Relaxed surfaces of Nb3Hf2TiN3O9 (P21)

Miller indices refer to the conventional cell with roughly a = 15.0 Å, b = 5.0 Å, c = 5.2 Å, beta = 99.5°. A slab's termination, or an adsorbate's site, needn't be the most stable one. Unless it was free, the lattice is the bulk crystal's, which may come from another functional.

A (100) slab (4 Hf, 6 N, 6 Nb, 18 O and 2 Ti atoms), relaxed in r2SCAN with the first 16 atoms held:
36
Lattice="5.0525 0 0 0 5.249 0 0 0 29.2409" pbc="T T F"
O 3.405 0.502 11.708
O 4.038 3.069 11.756
O 0.768 1.483 12.316
O 1.525 4.115 12.338
Hf 2.266 0.592 13.409
Nb 0.224 3.19 13.453
O 3.759 1.802 14.264
N 3.819 4.333 14.268
N 1.28 2.074 14.755
O 1.245 4.616 14.795
Hf 4.805 0.587 15.628
Nb 2.755 3.217 15.575
O 3.992 2.297 16.741
O 3.314 4.908 16.675
O 1.466 3.308 17.316
O 0.788 0.696 17.382
O 1.396 0.021 7.612
O 1.069 2.589 7.553
Nb 0.4 4.117 8.621
Ti 2.065 1.571 8.694
O 3.713 2.531 9.294
N 3.834 5.152 9.318
O 1.22 0.281 10.014
N 1.284 2.896 9.974
Nb 2.817 4.031 10.641
Ti 4.727 1.367 10.672
Hf 2.24 5.005 18.425
Nb 0.259 2.372 18.488
O 3.765 0.976 19.166
N 3.839 3.547 19.195
N 1.255 1.261 19.865
O 1.231 3.809 19.871
Nb 2.868 2.413 20.56
Hf 4.67 4.998 20.573
O 3.834 1.288 21.658
O 3.369 3.892 21.66

A (101) slab (12 Hf, 18 N, 18 Nb, 54 O and 6 Ti atoms), relaxed in r2SCAN:
108
Lattice="5.0525 0 0 0 16.6817 0 0 0 29.1401" pbc="T T F"
N 1.595 15.981 7.411
O 3.468 8.709 7.554
O 1.533 2.32 7.87
Nb 0.585 0.746 8.042
O 1.335 5.879 8.039
O 4.004 14.218 8.369
Ti 4.467 9.878 8.489
Hf 2.344 7.402 8.696
O 3.53 11.518 8.665
O 3.884 3.799 8.8
Nb 2.726 15.505 8.872
N 3.9 0.57 8.956
O 0.809 8.651 9.003
N 0.949 11.375 9.084
Hf 0.184 5.082 9.475
Nb 4.978 12.941 9.548
Hf 2.707 2.489 9.574
O 1.386 0.502 9.783
O 3.957 6.756 9.841
O 1.37 14.3 9.757
O 3.647 9.46 10.087
Nb 2.438 11.155 10.343
O 1.246 3.644 10.41
N 1.435 6.655 10.595
N 3.575 12.747 10.904
O 3.333 15.48 10.888
Nb 0.201 8.145 11.004
Hf 4.785 0.252 11.121
O 1.293 9.705 11.343
O 3.78 2.053 11.363
O 1.042 12.48 11.411
O 4.123 4.806 11.469
Ti 2.174 14.132 11.818
Nb 2.847 6.168 11.916
O 0.865 15.488 12.069
N 1.178 1.656 12.227
N 3.774 7.883 12.291
O 3.356 10.854 12.389
Nb 0.25 3.308 12.465
Ti 4.606 12.189 12.748
O 1.501 4.824 12.803
O 1.205 7.705 12.882
O 3.958 0.068 13.129
O 3.71 13.937 13.152
Hf 2.185 9.475 13.329
Nb 2.682 1.466 13.491
O 0.728 10.875 13.635
N 1.279 13.684 13.686
N 3.791 3.097 13.819
O 3.412 6.019 13.909
Nb 0.192 15.295 14.07
Hf 4.775 7.476 14.302
O 1.407 0.074 14.446
O 1.209 2.901 14.423
O 3.735 9.207 14.717
O 3.933 12.034 14.694
Hf 2.249 4.632 14.838
Nb 2.718 13.494 15.07
O 0.885 6.088 15.231
N 1.265 9.011 15.322
O 3.255 1.233 15.506
N 3.805 15.105 15.454
Nb 0.156 10.642 15.65
Hf 4.711 2.633 15.811
O 1.432 12.04 16.012
O 1.184 14.852 15.988
O 3.731 4.402 16.259
O 4.027 7.284 16.338
Ti 2.08 16.601 16.392
Nb 2.777 8.8 16.676
O 0.829 1.254 16.751
N 1.247 4.224 16.849
N 3.705 10.452 16.913
O 3.391 13.301 17.071
Nb 0.321 5.94 17.224
Ti 4.7 14.657 17.322
O 1.596 7.301 17.671
O 3.568 16.309 17.729
O 3.819 2.402 17.797
O 1.254 10.054 17.777
Hf 2.258 11.856 18.019
Nb 2.728 3.963 18.136
N 1.049 16.042 18.236
O 0.807 13.309 18.252
N 3.962 5.453 18.545
O 3.773 8.463 18.73
Nb 4.964 0.953 18.797
O 1.121 2.648 19.053
O 1.431 5.351 19.299
O 3.912 11.605 19.357
O 3.897 14.49 19.383
Hf 0.181 9.619 19.567
Nb 2.452 15.848 19.592
Hf 2.71 7.025 19.665
N 3.475 0.733 20.056
O 3.336 3.457 20.137
N 1.374 11.538 20.184
O 1.358 8.309 20.34
Nb 0.2 13.284 20.268
Hf 4.87 4.706 20.444
O 1.004 0.589 20.475
Ti 1.941 2.229 20.651
O 1.478 14.571 20.771
O 3.861 6.228 21.101
Nb 3.111 11.362 21.099
O 4.059 9.787 21.27
O 0.942 3.398 21.586
N 4.122 12.808 21.729

A (311) slab (16 Hf, 24 N, 24 Nb, 72 O and 8 Ti atoms), relaxed in r2SCAN with the first 60 atoms held:
144
Lattice="7.2856 0 0 1.4631 19.4486 0 0 0 25.6734" pbc="T T F"
O 1.782 3.035 10.804
O 4.742 9.598 10.761
O 7.692 16.179 10.852
O 2.462 6.905 11.023
O 6.898 0.418 11.072
O 5.389 13.441 11.059
Ti 1.469 1.224 11.326
Hf 2.636 4.822 11.33
Hf 4.376 7.687 11.39
Hf 5.538 11.368 11.389
Hf 7.296 14.246 11.435
Ti 8.515 17.878 11.398
Nb 4.746 0.942 11.626
Nb 5.925 4.641 11.61
Nb 7.693 7.422 11.619
Nb 1.561 11.188 11.681
Nb 3.337 13.974 11.685
Nb 4.475 17.646 11.701
N 0.473 5.428 11.943
N 3.408 11.987 12.009
N 6.311 18.415 11.997
O 5.689 2.768 12.089
O 1.366 9.309 12.09
O 4.282 15.789 12.171
N 4.388 5.64 12.445
O 3.192 1.621 12.537
N 7.305 12.188 12.525
N 2.908 18.634 12.488
O 6.172 8.145 12.568
O 1.767 14.631 12.633
O 0.814 1.928 13.04
O 3.737 8.49 13.152
O 6.57 14.967 13.21
O 2.473 4.231 13.342
O 8.256 17.259 13.324
O 5.382 10.755 13.392
O 1.238 7.237 13.531
O 5.563 0.674 13.574
O 4.189 13.817 13.622
O 6.244 4.543 13.793
O 1.885 11.08 13.829
O 4.858 17.505 13.842
Hf 6.418 2.46 14.1
Ti 6.714 18.311 14.096
Hf 0.872 5.326 14.16
Hf 2.034 9.006 14.159
Hf 3.792 11.884 14.205
Ti 5.011 15.516 14.168
Nb 2.421 2.28 14.38
Nb 4.19 5.061 14.389
Nb 2.705 18.029 14.396
Nb 5.343 8.827 14.451
Nb 7.118 11.612 14.455
Nb 8.257 15.285 14.471
N 4.255 3.066 14.713
N 7.19 9.626 14.779
N 2.807 16.053 14.767
O 2.185 0.407 14.859
O 5.148 6.947 14.86
O 8.064 13.428 14.941
O 0.747 6.927 7.484
O 3.589 13.458 7.529
O 4.888 0.351 7.572
O 2.518 9.529 7.665
O 6.742 2.635 7.826
O 5.299 15.764 7.84
O 5.503 5.438 7.912
O 0.946 12.103 7.895
O 2.864 2.536 8.018
O 3.91 18.606 8.002
O 6.02 9.344 8.105
O 1.611 15.859 8.138
Hf 6.246 7.328 8.529
Ti 3.323 0.729 8.551
Hf 8.032 10.301 8.581
Hf 1.8 13.804 8.571
Hf 3.585 16.764 8.641
Ti 5.404 3.867 8.696
Nb 1.15 2.993 8.842
Nb 2.061 7.007 8.838
Nb 3.988 9.777 8.835
Nb 4.92 13.668 8.847
Nb 6.308 0.63 8.859
Nb 6.892 16.262 8.947
N 3.981 7.791 9.05
O 1.996 5.132 9.19
O 4.86 11.715 9.18
N 6.931 14.346 9.2
O 7.762 18.166 9.208
N 1.023 1.196 9.281
N 4.938 1.58 9.724
N 0.639 8.06 9.695
O 6.826 4.051 9.825
N 3.528 14.623 9.759
O 2.405 10.517 9.871
O 5.277 17.004 9.911
O 4.353 4.3 10.225
O 7.249 10.882 10.342
O 2.788 17.34 10.399
O 3.041 0.191 10.536
O 5.995 6.647 10.51
O 1.637 13.169 10.569
N 0.877 3.253 15.182
N 6.666 16.263 15.223
O 2.675 5.781 15.282
N 3.801 9.795 15.265
O 8.425 18.706 15.259
O 5.566 12.283 15.372
O 5.993 18.951 15.766
O 7.447 6.046 15.892
O 3.033 12.549 15.913
O 6.227 1.836 16.042
O 4.724 14.874 15.984
O 1.853 8.369 16.108
O 4.908 4.876 16.436
O 3.365 17.793 16.441
O 7.899 11.463 16.533
O 2.759 2.214 16.59
O 1.35 15.211 16.594
O 5.713 8.758 16.653
Ti 3.277 15.833 16.776
Hf 2.81 0.142 16.898
Hf 4.733 2.858 16.908
Ti 1.571 13.258 16.883
Hf 5.755 6.697 16.962
Hf 7.681 9.46 16.979
Nb 0.636 2.721 17.165
Nb 3.574 9.245 17.226
Nb 4.708 12.912 17.233
Nb 6.366 15.772 17.177
Nb 7.54 19.294 17.165
Nb 1.72 6.382 17.255
N 0.725 0.825 17.599
N 3.671 7.349 17.647
O 1.659 4.551 17.723
N 6.428 13.896 17.675
O 7.397 17.501 17.741
O 4.617 11.123 17.777
N 4.619 0.792 17.924
N 3.098 13.902 17.886
N 7.561 7.312 18.038
O 4.773 16.348 17.959
O 6.406 3.338 18.057
O 2.078 9.845 18.141

A (31-1) slab (16 Hf, 24 N, 24 Nb, 72 O and 8 Ti atoms), relaxed in r2SCAN with the first 64 atoms held:
144
Lattice="7.2856 0 0 2.2967 17.4392 0 0 0 26.7685" pbc="T T F"
N 2.369 0.216 11.104
N 1.667 5.573 11.101
N 5.564 6.125 11.066
N 8.731 11.892 11.09
N 4.848 11.358 11.15
N 8.036 17.113 11.154
Hf 3.797 4.794 11.504
Ti 7.052 10.624 11.481
Hf 2.914 16.345 11.546
O 5.5 3.678 11.691
O 1.325 9.545 11.714
O 4.595 15.174 11.733
O 0.649 3.017 11.843
Nb 7.106 5.019 11.763
Nb 3.012 10.843 11.793
Nb 6.203 16.558 11.803
Hf 6.139 1.756 11.923
Hf 2.051 7.634 11.864
O 3.808 8.893 11.86
Ti 5.25 13.327 11.884
O 6.974 14.602 11.873
Nb 2.171 1.894 12.245
Nb 5.377 7.79 12.199
Nb 8.527 13.527 12.244
O 7.43 7.033 12.517
O 4.225 1.17 12.557
O 3.395 12.841 12.576
O 0.454 0.645 12.719
O 3.641 6.518 12.694
O 6.793 12.272 12.654
O 6.229 9.589 12.935
O 3.001 3.66 13
O 2.059 15.303 13.09
O 6.911 4.839 13.679
O 2.819 10.728 13.705
O 5.967 16.446 13.733
N 2.236 1.599 14.244
N 6.151 2.141 14.193
N 5.449 7.498 14.19
N 2.06 8.05 14.156
N 8.63 13.283 14.24
N 5.227 13.817 14.179
Hf 4.399 0.831 14.636
Hf 7.579 6.72 14.593
Ti 3.548 12.549 14.57
O 1.996 5.604 14.781
O 5.107 11.47 14.803
O 8.377 17.099 14.822
Nb 0.402 1.044 14.892
O 4.431 4.942 14.932
Nb 3.602 6.944 14.853
O 7.59 10.818 14.949
Nb 6.794 12.768 14.883
Hf 2.635 3.681 15.012
Hf 5.833 9.56 14.954
Ti 9.032 15.252 14.974
O 3.47 16.527 14.962
Nb 5.952 3.819 15.334
Nb 1.873 9.716 15.288
Nb 5.024 15.452 15.334
O 0.721 3.095 15.647
O 3.926 8.958 15.606
O 3.289 14.198 15.743
O 7.176 14.766 15.666
O 6.504 0.986 7.603
O 2.478 7.06 7.609
O 5.555 12.642 7.657
N 5.164 3.657 8.017
N 1.821 4.147 8.008
N 8.197 15.617 8.043
N 8.303 9.677 8.063
N 4.993 9.889 8.069
N 4.241 15.245 8.061
O 1.761 1.648 8.299
Hf 7.224 2.733 8.377
O 4.903 7.498 8.445
Hf 6.352 14.319 8.443
Ti 3.266 8.506 8.461
O 8.091 13.12 8.47
O 7.281 6.906 8.608
O 4.079 1.03 8.689
Nb 3.397 3.061 8.655
Nb 6.599 8.951 8.703
O 3.108 12.621 8.692
Nb 2.489 14.609 8.698
Hf 5.555 5.616 8.888
Nb 1.662 5.85 8.933
Hf 4.628 17.215 8.907
Ti 8.713 11.36 8.966
Nb 4.77 11.595 9.017
Nb 8.034 17.372 8.965
O 3.649 5.121 9.479
O 2.729 16.692 9.527
O 7.143 4.534 9.645
O 6.852 10.935 9.611
O 3.005 10.325 9.652
O 6.231 16.112 9.657
O 2.563 7.655 9.941
O 6.623 1.751 9.977
O 5.639 13.394 10.073
O 3.137 2.888 10.622
O 6.351 8.755 10.663
O 2.202 14.493 10.693
O 7.405 8.435 15.837
O 4.256 2.572 15.886
O 2.67 11.543 16.134
O 6.723 5.637 16.186
O 5.869 17.281 16.216
O 3.421 6.72 16.838
O 0.244 0.872 16.869
O 6.506 12.743 16.937
N 9.001 15.733 17.045
N 2 9.337 17.225
N 2.647 4.004 17.276
N 5.835 9.884 17.307
N 6.083 3.495 17.362
N 5.03 15.354 17.453
Ti 7.438 14.636 17.585
Hf 0.864 2.737 17.831
Hf 4.072 8.623 17.799
Nb 4.208 3.033 17.917
Nb 7.408 8.858 17.904
Nb 3.214 14.71 17.893
Ti 5.748 17.287 17.995
Hf 6.428 5.533 18.145
O 8.17 6.884 18.1
Hf 2.201 11.355 18.081
O 4.976 1.061 18.172
O 8.699 13.447 18.241
O 2.631 1.569 18.305
Nb 2.491 5.836 18.343
Nb 5.441 11.69 18.262
O 3.819 12.845 18.262
O 5.799 7.517 18.35
Nb 8.932 17.359 18.408
O 3.816 10.409 18.839
O 7.212 16.163 18.784
O 0.787 4.564 18.939
O 4.469 4.705 18.938
O 7.918 10.275 19.022
O 2.902 16.034 19.247
O 7.365 1.414 19.259
O 3.257 7.224 19.267
O 6.13 12.137 19.758

A (001) slab (8 Hf, 12 N, 12 Nb, 36 O and 4 Ti atoms), relaxed in r2SCAN with the first 30 atoms held:
72
Lattice="5.0525 0 0 0 15.0013 0 0 0 25.0232" pbc="T T F"
O 3.314 1.549 10.611
O 3.405 6.587 10.632
O 3.294 11.423 10.661
Hf 2.266 4.923 10.998
Ti 2.229 9.817 11.045
Hf 2.279 14.837 11.004
Ti 4.755 7.753 11.316
Hf 4.805 2.732 11.356
Hf 4.792 12.647 11.362
O 0.788 1.02 11.749
O 0.768 6.147 11.699
O 0.879 10.983 11.728
O 3.759 4.276 12.332
O 3.754 9.229 12.265
O 3.771 14.214 12.344
N 1.28 3.837 12.68
N 1.309 8.787 12.679
N 1.293 13.74 12.71
O 3.992 1.913 13.224
O 4.038 6.957 13.173
O 4.051 11.872 13.239
Nb 0.228 0.211 13.597
Nb 0.224 5.303 13.569
Nb 0.253 10.221 13.616
Nb 2.755 3.214 13.942
Nb 2.779 8.205 13.923
Nb 2.75 13.123 13.97
O 1.466 1.511 14.315
O 1.525 6.554 14.3
O 1.512 11.469 14.366
N 1.344 3.302 7.548
N 1.361 8.313 7.612
N 1.352 13.257 7.576
O 3.903 1.12 7.876
O 3.948 6.189 7.86
O 3.923 11.102 7.9
Nb 0.239 4.496 8.451
Nb 0.218 9.481 8.526
Nb 0.228 14.439 8.47
Nb 2.676 2.269 8.674
Nb 2.697 7.292 8.689
Nb 2.667 12.215 8.716
O 1.397 0.771 9.172
O 1.45 5.801 9.176
O 1.394 10.776 9.242
N 3.771 3.77 9.466
N 3.745 8.767 9.55
N 3.763 13.697 9.522
O 1.201 3.431 10.066
O 1.181 13.388 10.08
O 1.142 8.449 10.167
N 3.843 4.612 14.788
N 3.862 9.585 14.784
N 3.848 14.517 14.832
O 1.256 4.258 15.386
O 1.248 9.22 15.359
O 1.257 14.157 15.398
O 3.481 7.332 15.746
O 3.413 2.283 15.756
O 3.398 12.166 15.793
Ti 2.262 10.706 16.234
Hf 2.277 0.754 16.3
Hf 2.248 5.884 16.292
Ti 4.686 8.563 16.395
Hf 4.717 3.517 16.512
Hf 4.709 13.395 16.509
O 0.815 7.105 16.995
O 0.989 11.708 17.016
O 0.874 1.908 17.091
O 3.49 9.66 17.289
O 3.46 4.734 17.446
O 3.494 14.611 17.467

A (20-1) slab (12 Hf, 18 N, 18 Nb, 54 O and 6 Ti atoms), relaxed in r2SCAN:
108
Lattice="5.0525 0 0 0 16.8486 0 0 0 29.7291" pbc="T T F"
O 2.35 11.596 7.41
N 1.577 14.734 7.522
O 0.528 0.433 7.936
O 1.059 3.591 8.321
Nb 2.555 13.333 8.336
O 2.381 6.082 8.733
Ti 2.257 10.414 8.826
Nb 0.535 15.606 8.792
Hf 0.054 2.074 8.996
N 4.118 14.158 9.023
N 1.219 8.682 9.233
O 3.664 9.158 9.26
O 0.638 11.004 9.671
O 3.863 0.437 9.789
Hf 2.139 4.325 9.836
O 3.023 11.835 9.779
Nb 2.628 7.517 9.883
O 1.38 13.784 9.919
O 3.677 2.98 10.181
O 1.49 16.232 10.429
Hf 4.809 12.554 10.527
N 1.234 2.249 10.639
Nb 0.148 9.225 10.788
O 3.32 5.731 10.936
Nb 2.763 1.014 11.136
O 0.718 4.745 11.214
O 1.214 7.43 11.431
N 3.832 8.022 11.565
Hf 2.161 14.594 11.65
O 4.162 10.805 11.712
Ti 4.693 6.23 12.062
O 1.569 9.798 12.083
O 3.732 13.328 12.144
Nb 0.231 2.986 12.243
O 3.329 16.156 12.179
N 1.221 12.642 12.293
N 3.796 1.751 12.707
Nb 2.686 11.329 12.827
O 1.212 1.092 12.891
O 0.752 15.066 12.924
O 4.093 4.483 13.042
Ti 2.231 8.042 13.106
O 1.54 3.498 13.554
Hf 4.747 16.695 13.551
N 1.313 6.26 13.726
O 3.741 6.826 13.778
O 3.191 9.554 13.9
Nb 0.123 13.247 13.855
O 0.803 8.561 14.347
Nb 2.779 5.029 14.378
N 3.714 11.997 14.427
O 1.153 11.394 14.502
O 3.854 14.857 14.493
Hf 2.199 1.756 14.613
Hf 4.725 10.076 15.116
O 3.679 0.438 15.227
O 1.328 13.824 15.236
N 1.188 16.684 15.302
O 3.329 3.271 15.382
Nb 0.252 6.803 15.351
O 0.665 2.278 15.829
Nb 2.65 15.433 15.874
O 1.215 5.006 15.951
N 3.84 5.572 16.003
O 4.067 8.334 16.175
Hf 2.221 11.985 16.178
Ti 4.757 3.79 16.623
O 1.567 7.349 16.687
O 3.738 10.74 16.838
O 3.278 13.615 16.805
Nb 0.16 0.503 16.902
N 1.269 10.081 17.022
N 3.748 16.039 17.436
Nb 2.758 8.846 17.486
O 4.095 2.034 17.646
O 0.803 12.524 17.55
O 1.206 15.353 17.585
Ti 2.167 5.602 17.667
O 1.635 1.027 18.017
Hf 4.687 14.087 18.079
N 1.306 3.81 18.164
O 3.74 4.402 18.298
O 3.244 7.087 18.515
Nb 0.237 10.818 18.593
O 0.794 6.102 18.793
Nb 2.674 2.607 18.941
N 3.76 9.583 19.09
Hf 2.283 16.127 19.202
O 4.016 12.448 19.3
O 1.151 8.852 19.548
Nb 0.102 4.315 19.846
O 3.906 14.896 19.81
Hf 4.665 7.507 19.893
O 1.337 11.395 19.94
O 0.496 16.846 19.95
O 3.164 0.828 20.058
O 1.138 2.674 20.469
N 3.745 3.15 20.496
Hf 2.58 9.758 20.733
N 1.592 14.522 20.706
Ti 4.783 1.418 20.903
Nb 3.062 13.074 20.937
O 4.907 5.75 20.997
O 3.585 8.242 21.408
Nb 0.028 15.348 21.393
O 3.054 11.399 21.793
N 4.103 13.946 22.208
O 4.876 0.236 22.319

A (301) slab (16 Hf, 24 N, 24 Nb, 72 O and 8 Ti atoms), relaxed in r2SCAN:
144
Lattice="5.0525 0 0 0 23.4535 0 0 0 27.2445" pbc="T T F"
O 4.435 5.258 6.894
O 4.411 13.181 6.85
O 1.373 8.007 7.256
O 1.384 15.947 7.275
O 1.311 0.388 7.373
O 3.595 9.969 7.573
O 3.868 20.991 7.627
O 3.513 2.13 7.709
O 3.612 17.977 7.727
Nb 0.336 14.51 7.84
Nb 0.34 6.605 7.889
Hf 4.878 11.443 7.855
Hf 4.912 3.587 7.956
Nb 0.213 22.473 8.101
N 1.492 12.945 8.191
Ti 4.73 19.335 8.159
N 1.264 20.851 8.155
N 1.485 5.039 8.288
Ti 2.41 1.191 8.738
Hf 2.482 8.94 8.818
Hf 2.424 16.836 8.877
N 3.843 15.015 8.997
N 3.849 7.104 9.056
O 1 10.306 9.08
O 0.939 18.239 9.099
N 3.631 23.046 9.101
O 1.036 2.438 9.18
Nb 2.669 21.251 9.419
O 4.038 4.147 9.635
O 4.018 11.99 9.558
Nb 2.683 13.444 9.577
Nb 2.657 5.583 9.7
O 1.301 7.22 9.742
O 1.305 15.085 9.717
O 3.962 19.755 9.778
O 1.074 22.851 9.81
O 3.69 9.369 10.594
O 3.658 17.203 10.675
O 3.613 1.592 10.781
O 1.485 20.261 10.832
O 1.415 12.407 10.883
O 1.419 4.605 10.993
Hf 4.762 7.633 11.084
Nb 0.178 10.882 11.145
Hf 4.786 15.492 11.073
Ti 4.618 23.382 11.119
Nb 0.149 3.092 11.234
Nb 0.219 18.771 11.175
O 3.36 21.933 11.308
O 3.345 14.038 11.41
O 3.279 6.201 11.518
N 1.148 17.142 11.539
N 1.127 9.294 11.559
N 1.03 1.47 11.652
N 3.738 3.529 12.518
N 3.744 11.26 12.467
O 0.766 14.483 12.548
N 3.783 19.144 12.453
O 0.675 22.354 12.481
O 0.805 6.637 12.556
Hf 2.184 21.01 12.725
Nb 2.613 1.861 12.779
Nb 2.63 9.651 12.831
Hf 2.198 13.07 12.812
Nb 2.684 17.497 12.774
Ti 2.101 5.287 12.869
O 3.843 0.392 12.999
O 3.922 8.246 13.007
O 3.916 16.058 13.026
O 1.138 3.539 13.141
O 1.167 11.284 13.106
O 1.221 19.176 13.062
O 3.664 5.583 14.104
O 3.693 21.291 14.138
O 1.395 0.875 14.238
O 1.317 8.73 14.246
O 3.747 13.398 14.182
O 1.39 16.517 14.219
Ti 4.628 3.834 14.376
Hf 4.724 19.505 14.433
Nb 0.104 22.924 14.414
Nb 0.087 7.261 14.466
Hf 4.711 11.565 14.52
Nb 0.158 15.078 14.47
O 3.331 2.485 14.688
N 1.212 5.592 14.726
O 3.292 18.091 14.696
O 3.201 10.221 14.763
N 1.256 13.43 14.791
N 1.218 21.315 14.777
N 3.557 7.651 15.593
O 0.752 2.92 15.726
N 3.675 15.433 15.706
N 3.653 23.281 15.685
O 0.818 18.536 15.834
O 0.834 10.642 15.937
Nb 2.675 6.029 16.011
Ti 2.092 9.193 16.125
Nb 2.745 13.804 16.07
Nb 2.704 21.693 16.1
Hf 2.236 1.488 16.16
Hf 2.259 17.083 16.171
O 3.946 4.516 16.251
O 4.011 12.313 16.412
O 3.941 20.168 16.361
O 1.087 7.529 16.463
O 1.132 15.372 16.569
O 1.164 23.206 16.651
O 3.6 9.723 17.434
O 3.827 1.901 17.502
Nb 0.131 3.538 17.544
O 1.436 12.82 17.466
O 3.831 17.49 17.528
O 1.512 4.974 17.61
Nb 0.156 19.131 17.667
O 1.492 20.584 17.687
Nb 0.143 11.324 17.825
O 3.563 6.683 18.065
N 1.104 9.529 18.144
O 3.465 14.336 18.145
N 1.323 2.017 18.188
N 1.317 17.559 18.247
O 3.526 22.268 18.165
Hf 5.008 0.181 18.426
Hf 4.95 15.739 18.368
Ti 4.936 7.931 18.506
N 4.011 4.082 18.957
Nb 2.74 10.101 19.144
N 3.79 11.723 19.09
Ti 2.203 13.24 19.085
N 4.018 19.629 19.053
Hf 2.386 5.534 19.288
Nb 2.867 2.516 19.355
Nb 2.862 18.065 19.405
Hf 2.352 21.132 19.39
O 0.986 6.991 19.536
O 1.086 14.598 19.518
O 1.342 11.584 19.617
O 1.068 22.606 19.671
O 3.838 8.733 19.871
O 3.899 1.115 19.989
O 3.91 16.628 19.97
O 1.908 3.864 20.351
O 1.885 19.393 20.394
